Relaxed crystal structures

SbSe2 (C2/m), relaxed in HSE06+D3:
{"group": "C2/m", "cell": {"a": 16.222, "b": 3.995, "c": 11.673, "beta": 127.3}, "sites": [["Sb", "4i", 0.1134, 0, 0.3994], ["Sb", "4i", 0.1942, 0, 0.0867], ["Se", "4i", 0.1574, 0, 0.8374], ["Se", "4i", 0.2899, 0, 0.655], ["Se", "4i", 0.4117, 0, 0.4512], ["Se", "4i", 0.4658, 0, 0.065]]}

In3AsSe6 (P-1), relaxed in HSE06+D3:
{"group": "P-1", "cell": {"a": 3.908, "b": 11.575, "c": 12.34, "alpha": 109.28, "beta": 87.67, "gamma": 111.12}, "sites": [["In", "2i", -0.0876, 0.1318, 0.1315], ["In", "2i", -0.1275, 0.5926, 0.258], ["In", "2i", 0.4298, 0.6819, 0.6147], ["As", "2i", 0.3362, 0.1419, 0.7657], ["Se", "2i", -0.1056, 0.1494, 0.3567], ["Se", "2i", 0.3002, 0.5414, 0.396], ["Se", "2i", 0.192, 0.9358, 0.0971], ["Se", "2i", 0.5767, 0.377, 0.8828], ["Se", "2i", 0.0847, 0.852, 0.3706], ["Se", "2i", 0.4006, 0.684, 0.8322]]}

In3AsSe6 (Cm), relaxed in HSE06+D3:
{"group": "Cm", "cell": {"a": 18.344, "b": 3.883, "c": 6.683, "beta": 83.36}, "sites": [["As", "2a", 0.566, 0, 0.852], ["In", "2a", 0.0695, 0, 0.3475], ["In", "2a", 0.2698, 0, 0.947], ["In", "2a", 0.7625, 0, 0.4607], ["Se", "2a", -0.0089, 0, 1.0308], ["Se", "2a", 0.4951, 0, 0.5627], ["Se", "2a", 0.1682, 0, 0.6769], ["Se", "2a", 0.6647, 0, 0.183], ["Se", "2a", 0.3387, 0, 0.2656], ["Se", "2a", 0.8432, 0, 0.7598]]}

Sn2Sb2Se5 (P-3m1), relaxed in HSE06+D3:
{"group": "P-3m1", "cell": {"a": 4.051, "c": 16.314}, "sites": [["Sn", "2d", "1/3", "2/3", 0.1097], ["Sb", "2c", 0, 0, 0.3296], ["Se", "1a", 0, 0, 0], ["Se", "2d", "1/3", "2/3", 0.4193], ["Se", "2d", "1/3", "2/3", 0.7838]]}

InSb3Se6 (P21/m), relaxed in HSE06+D3:
{"group": "P2_1/m", "cell": {"a": 9.185, "b": 3.941, "c": 14.125, "beta": 89.37}, "sites": [["In", "2e", 0.149, 0.25, 0.445], ["Sb", "2e", 0.3223, 0.25, 0.9636], ["Sb", "2e", 0.5012, 0.25, 0.6432], ["Sb", "2e", 0.9828, 0.25, 0.2028], ["Se", "2e", 0.0268, 0.25, 0.6172], ["Se", "2e", -0.0432, 0.25, -0.0859], ["Se", "2e", 0.3248, 0.25, 0.292], ["Se", "2e", 0.5901, 0.25, 0.9078], ["Se", "2e", 0.658, 0.25, 0.4863], ["Se", "2e", 0.7015, 0.25, 0.1861]]}

InSb3Se6 (P21/m), relaxed in HSE06+D3:
{"group": "P2_1/m", "cell": {"a": 9.899, "b": 3.959, "c": 13.403, "beta": 89.18}, "sites": [["In", "2e", 0.1514, 0.25, 0.4579], ["Sb", "2e", 0.5285, 0.25, 0.6408], ["Sb", "2e", 0.658, 0.25, 0.0522], ["Sb", "2e", 0.0271, 0.25, 0.858], ["Se", "2e", 0.6648, 0.25, 0.4697], ["Se", "2e", 0.3114, 0.25, 0.2922], ["Se", "2e", -0.0042, 0.25, 0.6214], ["Se", "2e", 0.1501, 0.25, 0.0312], ["Se", "2e", 0.8094, 0.25, 0.2172], ["Se", "2e", 0.4941, 0.25, 0.8685]]}
